Relaxed structures from a DFT study of CH3CH2CH2CH adsorbed on Si-terminated CoSi2(111)

They can include metastable forms and reference structures, such as a clean host or a free molecule. Learned potentials proposed many of the starting structures, and made any amorphous part.

A slab (C4Co36H8Si72), relaxed in rev-vdW-DF2 with the first 54 atoms held:
120
Lattice="11.3475 0 0 -5.6737 9.8272 0 0 0 30" pbc="T T F"
Si 0 2.184 6
Si 3.783 2.184 6
Si 7.565 2.184 6
Si -1.891 5.46 6
Si 1.891 5.46 6
Si 5.674 5.46 6
Si -3.782 8.735 6
Si 0 8.735 6
Si 3.783 8.735 6
Co 1.891 1.092 6.772
Co 5.674 1.092 6.772
Co 9.456 1.092 6.772
Co 0 4.368 6.772
Co 3.783 4.368 6.772
Co 7.565 4.368 6.772
Co -1.891 7.643 6.772
Co 1.891 7.643 6.772
Co 5.674 7.643 6.772
Si 0 0 7.544
Si 3.783 0 7.544
Si 7.565 0 7.544
Si -1.891 3.276 7.544
Si 1.891 3.276 7.544
Si 5.674 3.276 7.544
Si -3.783 6.552 7.544
Si 0 6.552 7.544
Si 3.783 6.552 7.544
Si 1.891 1.092 9.088
Si 5.674 1.092 9.088
Si 9.456 1.092 9.088
Si 0 4.368 9.088
Si 3.783 4.368 9.088
Si 7.565 4.368 9.088
Si -1.891 7.643 9.088
Si 1.891 7.643 9.088
Si 5.674 7.643 9.088
Co 0 0 9.861
Co 3.783 0 9.861
Co 7.565 0 9.861
Co -1.891 3.276 9.861
Co 1.891 3.276 9.861
Co 5.674 3.276 9.861
Co -3.783 6.552 9.861
Co 0 6.552 9.861
Co 3.783 6.552 9.861
Si 0 2.184 10.633
Si 3.783 2.184 10.633
Si 7.565 2.184 10.633
Si -1.891 5.46 10.633
Si 1.891 5.46 10.633
Si 5.674 5.46 10.633
Si -3.782 8.735 10.633
Si 0 8.735 10.633
Si 3.783 8.735 10.633
Si -1.865 3.263 12.177
Si 1.923 3.261 12.19
Si 5.71 3.26 12.193
Si -3.751 6.529 12.195
Si 0.023 6.53 12.195
Si 3.821 6.528 12.191
Si -5.645 9.811 12.188
Si -1.862 9.811 12.189
Si 1.921 9.82 12.194
Co 0.027 2.171 12.937
Co 3.813 2.17 12.938
Co 1.925 5.446 12.931
Co 5.707 5.438 12.941
Co -3.757 8.721 12.935
Co 0.025 8.723 12.939
Co 3.81 8.712 12.929
Co 7.594 2.181 12.956
Co -1.871 5.438 12.96
Si 1.919 1.079 13.7
Si 5.7 1.083 13.714
Si 9.481 1.077 13.684
Si 0.025 4.354 13.697
Si 3.809 4.355 13.716
Si -1.87 7.628 13.707
Si 1.911 7.631 13.704
Si 5.699 7.626 13.708
Si 7.585 4.359 13.767
Si 0.05 2.158 15.24
Si 3.797 2.175 15.248
Si 1.91 5.446 15.242
Si -3.766 8.732 15.245
Si 3.803 8.717 15.238
Si 7.604 2.199 15.268
Si -1.89 5.423 15.282
Si 5.703 5.438 15.257
Si 0.019 8.731 15.257
Co 1.92 1.079 16.01
Co 5.702 1.096 16.02
Co 9.486 1.079 15.968
Co 0.014 4.35 15.99
Co 3.798 4.368 16.025
Co -1.873 7.631 16.007
Co 1.911 7.63 16.008
Co 5.681 7.627 16.012
Co 7.546 4.374 16.161
Si 1.904 3.274 16.68
Si 5.638 3.259 16.697
Si 0.021 6.544 16.661
Si -3.782 6.598 16.661
Si 3.782 6.553 16.698
Si -5.66 9.814 16.675
Si -1.868 9.817 16.694
Si 1.911 9.811 16.654
Si -1.808 3.227 16.753
C 8.289 3.717 18.026
H 7.751 2.823 18.386
H -2.153 5.523 18.803
C 8.549 4.694 19.15
H -0.723 2.687 19.434
H 7.589 5.154 19.456
H -0.082 4.308 19.778
C -0.743 3.514 20.162
C -2.159 4.04 20.39
H 8.535 3.222 20.739
H -0.309 3.136 21.099
H -2.144 4.791 21.197

A slab (C4Co36H8Si72), relaxed in rev-vdW-DF2 with the first 54 atoms held:
120
Lattice="11.3475 0 0 -5.6737 9.8272 0 0 0 30" pbc="T T F"
Si 0 2.184 6
Si 3.783 2.184 6
Si 7.565 2.184 6
Si -1.891 5.46 6
Si 1.891 5.46 6
Si 5.674 5.46 6
Si -3.782 8.735 6
Si 0 8.735 6
Si 3.783 8.735 6
Co 1.891 1.092 6.772
Co 5.674 1.092 6.772
Co 9.456 1.092 6.772
Co 0 4.368 6.772
Co 3.783 4.368 6.772
Co 7.565 4.368 6.772
Co -1.891 7.643 6.772
Co 1.891 7.643 6.772
Co 5.674 7.643 6.772
Si 0 0 7.544
Si 3.783 0 7.544
Si 7.565 0 7.544
Si -1.891 3.276 7.544
Si 1.891 3.276 7.544
Si 5.674 3.276 7.544
Si -3.783 6.552 7.544
Si 0 6.552 7.544
Si 3.783 6.552 7.544
Si 1.891 1.092 9.088
Si 5.674 1.092 9.088
Si 9.456 1.092 9.088
Si 0 4.368 9.088
Si 3.783 4.368 9.088
Si 7.565 4.368 9.088
Si -1.891 7.643 9.088
Si 1.891 7.643 9.088
Si 5.674 7.643 9.088
Co 0 0 9.861
Co 3.783 0 9.861
Co 7.565 0 9.861
Co -1.891 3.276 9.861
Co 1.891 3.276 9.861
Co 5.674 3.276 9.861
Co -3.783 6.552 9.861
Co 0 6.552 9.861
Co 3.783 6.552 9.861
Si 0 2.184 10.633
Si 3.783 2.184 10.633
Si 7.565 2.184 10.633
Si -1.891 5.46 10.633
Si 1.891 5.46 10.633
Si 5.674 5.46 10.633
Si -3.782 8.735 10.633
Si 0 8.735 10.633
Si 3.783 8.735 10.633
Si -1.858 3.27 12.194
Si 1.923 3.262 12.189
Si 5.706 3.26 12.188
Si -3.75 6.541 12.179
Si 0.027 6.536 12.193
Si 3.814 6.535 12.19
Si -5.636 9.808 12.196
Si -1.864 9.805 12.196
Si 1.915 9.803 12.191
Co 0.032 2.173 12.938
Co 3.811 2.171 12.935
Co 7.595 2.162 12.927
Co 1.918 5.447 12.937
Co 5.704 5.446 12.94
Co 0.022 8.715 12.939
Co 3.806 8.721 12.932
Co -1.865 5.458 12.953
Co -3.751 8.714 12.961
Si 1.915 1.076 13.709
Si 5.696 1.076 13.704
Si 9.482 1.08 13.703
Si 0.019 4.36 13.713
Si 3.801 4.357 13.702
Si 7.588 4.352 13.684
Si 1.91 7.632 13.718
Si 5.693 7.63 13.701
Si -1.867 7.635 13.763
Si 3.811 2.184 15.246
Si 7.592 2.169 15.236
Si 5.667 5.435 15.245
Si 1.921 5.453 15.248
Si 3.809 8.722 15.245
Si 0.028 2.181 15.256
Si -1.886 5.473 15.266
Si -3.744 8.698 15.283
Si 0.017 8.715 15.254
Co 1.915 1.079 16.01
Co 5.709 1.079 16.006
Co 9.479 1.079 16.005
Co 0.014 4.373 16.018
Co 3.793 4.356 16.011
Co 7.575 4.358 15.969
Co 1.917 7.645 16.028
Co 5.7 7.624 15.999
Co -1.831 7.649 16.147
Si 3.817 0.045 16.642
Si -1.881 3.26 16.649
Si 7.595 0.003 16.695
Si 1.899 3.265 16.698
Si 5.69 3.262 16.673
Si 0.066 6.538 16.695
Si 3.799 6.549 16.686
Si -5.663 9.822 16.669
Si 7.521 6.507 16.762
C -2.565 6.987 18.029
H -2.032 6.087 18.381
H -3.414 8.822 18.801
H -0.862 8.929 19.012
C -2.8 7.971 19.151
C -1.512 8.498 19.798
H -3.397 7.468 19.937
H -0.949 7.649 20.224
H 3.366 0.592 20.435
C -1.786 9.551 20.867
H 4.821 0.086 21.321
H -2.419 9.148 21.672

A slab (C4Co36H8Si72), relaxed in rev-vdW-DF2 with the first 54 atoms held:
120
Lattice="11.3475 0 0 -5.6737 9.8272 0 0 0 30" pbc="T T F"
Si 0 2.184 6
Si 3.783 2.184 6
Si 7.565 2.184 6
Si -1.891 5.46 6
Si 1.891 5.46 6
Si 5.674 5.46 6
Si -3.782 8.735 6
Si 0 8.735 6
Si 3.783 8.735 6
Co 1.891 1.092 6.772
Co 5.674 1.092 6.772
Co 9.456 1.092 6.772
Co 0 4.368 6.772
Co 3.783 4.368 6.772
Co 7.565 4.368 6.772
Co -1.891 7.643 6.772
Co 1.891 7.643 6.772
Co 5.674 7.643 6.772
Si 0 0 7.544
Si 3.783 0 7.544
Si 7.565 0 7.544
Si -1.891 3.276 7.544
Si 1.891 3.276 7.544
Si 5.674 3.276 7.544
Si -3.783 6.552 7.544
Si 0 6.552 7.544
Si 3.783 6.552 7.544
Si 1.891 1.092 9.088
Si 5.674 1.092 9.088
Si 9.456 1.092 9.088
Si 0 4.368 9.088
Si 3.783 4.368 9.088
Si 7.565 4.368 9.088
Si -1.891 7.643 9.088
Si 1.891 7.643 9.088
Si 5.674 7.643 9.088
Co 0 0 9.861
Co 3.783 0 9.861
Co 7.565 0 9.861
Co -1.891 3.276 9.861
Co 1.891 3.276 9.861
Co 5.674 3.276 9.861
Co -3.783 6.552 9.861
Co 0 6.552 9.861
Co 3.783 6.552 9.861
Si 0 2.184 10.633
Si 3.783 2.184 10.633
Si 7.565 2.184 10.633
Si -1.891 5.46 10.633
Si 1.891 5.46 10.633
Si 5.674 5.46 10.633
Si -3.782 8.735 10.633
Si 0 8.735 10.633
Si 3.783 8.735 10.633
Si -1.859 3.256 12.191
Si 1.924 3.267 12.197
Si 5.709 3.257 12.189
Si -3.747 6.533 12.188
Si 0.035 6.537 12.179
Si 3.809 6.535 12.196
Si -5.65 9.806 12.191
Si -1.85 9.807 12.194
Si 1.92 9.806 12.194
Co 0.028 2.162 12.931
Co 3.818 2.168 12.938
Co 7.594 2.165 12.941
Co -1.859 5.441 12.941
Co 5.706 5.444 12.933
Co -3.757 8.722 12.927
Co 3.802 8.718 12.938
Co 1.916 5.454 12.957
Co 0.036 8.714 12.956
Si 1.917 1.081 13.702
Si 5.699 1.073 13.718
Si 9.48 1.076 13.718
Si 0.023 4.351 13.702
Si 3.803 4.357 13.704
Si 7.587 4.351 13.703
Si -1.871 7.629 13.685
Si 5.693 7.632 13.702
Si 1.918 7.631 13.762
Si 0.025 2.176 15.242
Si -1.894 5.429 15.245
Si 5.71 5.446 15.242
Si -3.76 8.726 15.239
Si 3.817 2.171 15.256
Si 7.597 2.176 15.252
Si 1.899 5.476 15.28
Si 0.035 8.697 15.267
Si 3.795 8.724 15.254
Co 1.912 1.082 16.004
Co 5.706 1.067 16.026
Co 9.492 1.079 16.03
Co 7.58 4.348 16.013
Co 0.017 4.364 15.999
Co 3.803 4.36 16.002
Co -1.874 7.621 15.969
Co 5.7 7.645 16.003
Co 1.944 7.661 16.145
Si 3.854 6.531 16.639
Si 7.603 0.037 16.698
Si -1.869 3.265 16.686
Si 1.906 3.262 16.661
Si 5.683 3.262 16.698
Si -3.773 6.545 16.673
Si -5.64 9.824 16.694
Si -1.884 9.819 16.657
Si -0.042 6.504 16.762
C 1.003 7.364 18.026
H 0.486 8.274 18.378
H 2.169 5.713 18.799
H 3.533 7.876 19.002
C 1.74 6.67 19.149
C 2.842 7.523 19.791
H 1.008 6.406 19.937
H 2.39 8.432 20.225
H 4.121 5.875 20.408
C 3.629 6.756 20.85
H 4.41 7.384 21.302
H 2.971 6.401 21.658

A slab (C4Co36H8Si72), relaxed in rev-vdW-DF2 with the first 54 atoms held:
120
Lattice="11.3475 0 0 -5.6737 9.8272 0 0 0 30" pbc="T T F"
Si 0 2.184 6
Si 3.783 2.184 6
Si 7.565 2.184 6
Si -1.891 5.46 6
Si 1.891 5.46 6
Si 5.674 5.46 6
Si -3.782 8.735 6
Si 0 8.735 6
Si 3.783 8.735 6
Co 1.891 1.092 6.772
Co 5.674 1.092 6.772
Co 9.456 1.092 6.772
Co 0 4.368 6.772
Co 3.783 4.368 6.772
Co 7.565 4.368 6.772
Co -1.891 7.643 6.772
Co 1.891 7.643 6.772
Co 5.674 7.643 6.772
Si 0 0 7.544
Si 3.783 0 7.544
Si 7.565 0 7.544
Si -1.891 3.276 7.544
Si 1.891 3.276 7.544
Si 5.674 3.276 7.544
Si -3.783 6.552 7.544
Si 0 6.552 7.544
Si 3.783 6.552 7.544
Si 1.891 1.092 9.088
Si 5.674 1.092 9.088
Si 9.456 1.092 9.088
Si 0 4.368 9.088
Si 3.783 4.368 9.088
Si 7.565 4.368 9.088
Si -1.891 7.643 9.088
Si 1.891 7.643 9.088
Si 5.674 7.643 9.088
Co 0 0 9.861
Co 3.783 0 9.861
Co 7.565 0 9.861
Co -1.891 3.276 9.861
Co 1.891 3.276 9.861
Co 5.674 3.276 9.861
Co -3.783 6.552 9.861
Co 0 6.552 9.861
Co 3.783 6.552 9.861
Si 0 2.184 10.633
Si 3.783 2.184 10.633
Si 7.565 2.184 10.633
Si -1.891 5.46 10.633
Si 1.891 5.46 10.633
Si 5.674 5.46 10.633
Si -3.782 8.735 10.633
Si 0 8.735 10.633
Si 3.783 8.735 10.633
Si -1.858 3.263 12.196
Si 1.919 3.26 12.193
Si 5.702 3.255 12.189
Si -3.746 6.527 12.196
Si 0.026 6.529 12.179
Si 3.805 6.525 12.194
Si -5.641 9.818 12.191
Si -1.861 9.807 12.19
Si 1.922 9.807 12.188
Co 0.029 2.176 12.939
Co 3.807 2.167 12.937
Co 7.591 2.166 12.935
Co 5.7 5.437 12.938
Co -3.758 8.721 12.932
Co 0.027 8.716 12.94
Co 3.817 8.72 12.927
Co -1.856 5.442 12.961
Co 1.905 5.437 12.953
Si 1.911 1.08 13.717
Si 5.693 1.081 13.701
Si 9.481 1.08 13.703
Si 3.799 4.355 13.712
Si 7.591 4.355 13.71
Si -1.869 7.633 13.702
Si 1.916 7.631 13.684
Si 5.698 7.627 13.703
Si 0.02 4.35 13.765
Si 3.805 2.16 15.247
Si 7.58 2.159 15.246
Si -3.757 8.718 15.245
Si 3.81 8.719 15.237
Si 0.018 8.753 15.245
Si 0.026 2.177 15.254
Si -1.838 5.444 15.284
Si 1.883 5.449 15.264
Si 5.692 5.437 15.256
Co 1.904 1.067 16.025
Co 5.69 1.089 16.011
Co 9.485 1.067 16.005
Co 3.786 4.353 16.016
Co 7.589 4.353 16.012
Co -1.861 7.63 16
Co 1.905 7.639 15.967
Co 5.697 7.63 16.005
Co 0.027 4.311 16.151
Si 9.436 3.223 16.646
Si 3.801 6.549 16.649
Si 1.938 3.224 16.688
Si 5.687 3.274 16.698
Si -3.771 6.544 16.67
Si -1.881 9.814 16.686
Si 1.912 9.82 16.672
Si 5.687 9.8 16.695
Si 0.015 6.611 16.761
C 0.26 5.282 18.026
H 1.316 5.289 18.345
H -1.727 5.127 18.86
H -0.73 2.829 19.051
C -0.677 4.993 19.176
H 1.665 3.373 19.61
C -0.504 3.603 19.809
H -0.492 5.751 19.964
C 0.885 3.353 20.389
H -1.265 3.489 20.6
H 0.94 2.368 20.874
H 1.146 4.117 21.14

A slab (C4Co36H8Si72), relaxed in rev-vdW-DF2 with the first 54 atoms held:
120
Lattice="11.3475 0 0 -5.6737 9.8272 0 0 0 30" pbc="T T F"
Si 0 2.184 6
Si 3.783 2.184 6
Si 7.565 2.184 6
Si -1.891 5.46 6
Si 1.891 5.46 6
Si 5.674 5.46 6
Si -3.782 8.735 6
Si 0 8.735 6
Si 3.783 8.735 6
Co 1.891 1.092 6.772
Co 5.674 1.092 6.772
Co 9.456 1.092 6.772
Co 0 4.368 6.772
Co 3.783 4.368 6.772
Co 7.565 4.368 6.772
Co -1.891 7.643 6.772
Co 1.891 7.643 6.772
Co 5.674 7.643 6.772
Si 0 0 7.544
Si 3.783 0 7.544
Si 7.565 0 7.544
Si -1.891 3.276 7.544
Si 1.891 3.276 7.544
Si 5.674 3.276 7.544
Si -3.783 6.552 7.544
Si 0 6.552 7.544
Si 3.783 6.552 7.544
Si 1.891 1.092 9.088
Si 5.674 1.092 9.088
Si 9.456 1.092 9.088
Si 0 4.368 9.088
Si 3.783 4.368 9.088
Si 7.565 4.368 9.088
Si -1.891 7.643 9.088
Si 1.891 7.643 9.088
Si 5.674 7.643 9.088
Co 0 0 9.861
Co 3.783 0 9.861
Co 7.565 0 9.861
Co -1.891 3.276 9.861
Co 1.891 3.276 9.861
Co 5.674 3.276 9.861
Co -3.783 6.552 9.861
Co 0 6.552 9.861
Co 3.783 6.552 9.861
Si 0 2.184 10.633
Si 3.783 2.184 10.633
Si 7.565 2.184 10.633
Si -1.891 5.46 10.633
Si 1.891 5.46 10.633
Si 5.674 5.46 10.633
Si -3.782 8.735 10.633
Si 0 8.735 10.633
Si 3.783 8.735 10.633
Si -1.855 3.259 12.193
Si 1.917 3.263 12.178
Si 5.704 3.26 12.19
Si -3.744 6.527 12.191
Si 0.032 6.528 12.195
Si 3.805 6.53 12.196
Si -5.644 9.82 12.194
Si -1.864 9.811 12.188
Si 1.921 9.811 12.189
Co 3.809 2.171 12.937
Co 7.595 2.17 12.937
Co -1.858 5.437 12.94
Co 5.707 5.446 12.931
Co -3.755 8.711 12.929
Co 0.025 8.721 12.934
Co 3.808 8.723 12.939
Co 0.029 2.181 12.957
Co 1.912 5.437 12.96
Si 1.916 1.077 13.684
Si 5.701 1.079 13.7
Si 9.482 1.083 13.715
Si 3.807 4.354 13.7
Si 7.59 4.355 13.716
Si -1.867 7.625 13.707
Si 1.912 7.628 13.707
Si 5.693 7.63 13.704
Si 0.021 4.358 13.768
Si 3.832 2.158 15.24
Si 7.58 2.175 15.248
Si 5.691 5.446 15.243
Si -3.763 8.717 15.238
Si 0.016 8.731 15.244
Si 0.038 2.199 15.27
Si -1.863 5.437 15.256
Si 1.893 5.421 15.283
Si 3.8 8.731 15.257
Co 1.92 1.079 15.967
Co 5.703 1.078 16.008
Co 9.484 1.096 16.021
Co 3.797 4.349 15.995
Co 7.58 4.367 16.025
Co -1.885 7.627 16.011
Co 1.908 7.63 16.006
Co 5.693 7.63 16.008
Co -0.019 4.375 16.163
Si 5.686 3.273 16.683
Si 9.419 3.26 16.697
Si 3.803 6.543 16.664
Si -3.784 6.552 16.697
Si -0.002 6.598 16.66
Si -5.654 9.811 16.654
Si -1.877 9.813 16.672
Si 1.914 9.816 16.694
Si 1.977 3.222 16.755
C 0.736 3.745 18.026
H 0.194 2.866 18.416
H 1.643 5.584 18.719
C 1.067 4.73 19.122
H 0.131 5.153 19.537
H 2.804 3.671 19.835
C 1.875 4.09 20.261
H 1.31 3.238 20.676
H 2.795 5.934 20.965
C 2.21 5.091 21.364
H 1.296 5.504 21.817
H 2.8 4.623 22.165
